Relaxed crystal structures

CsSrBr3 (Pm-3m), relaxed in r2SCAN+rVV10:
{"group": "Pm-3m", "cell": {"a": 5.911}, "sites": [["Cs", "1a", 0, 0, 0], ["Sr", "1b", 0.5, 0.5, 0.5], ["Br", "3c", 0, 0.5, 0.5]]}

CsSrI3 (Pm-3m), relaxed in r2SCAN+rVV10:
{"group": "Pm-3m", "cell": {"a": 6.357}, "sites": [["Cs", "1a", 0, 0, 0], ["Sr", "1b", 0.5, 0.5, 0.5], ["I", "3c", 0, 0.5, 0.5]]}
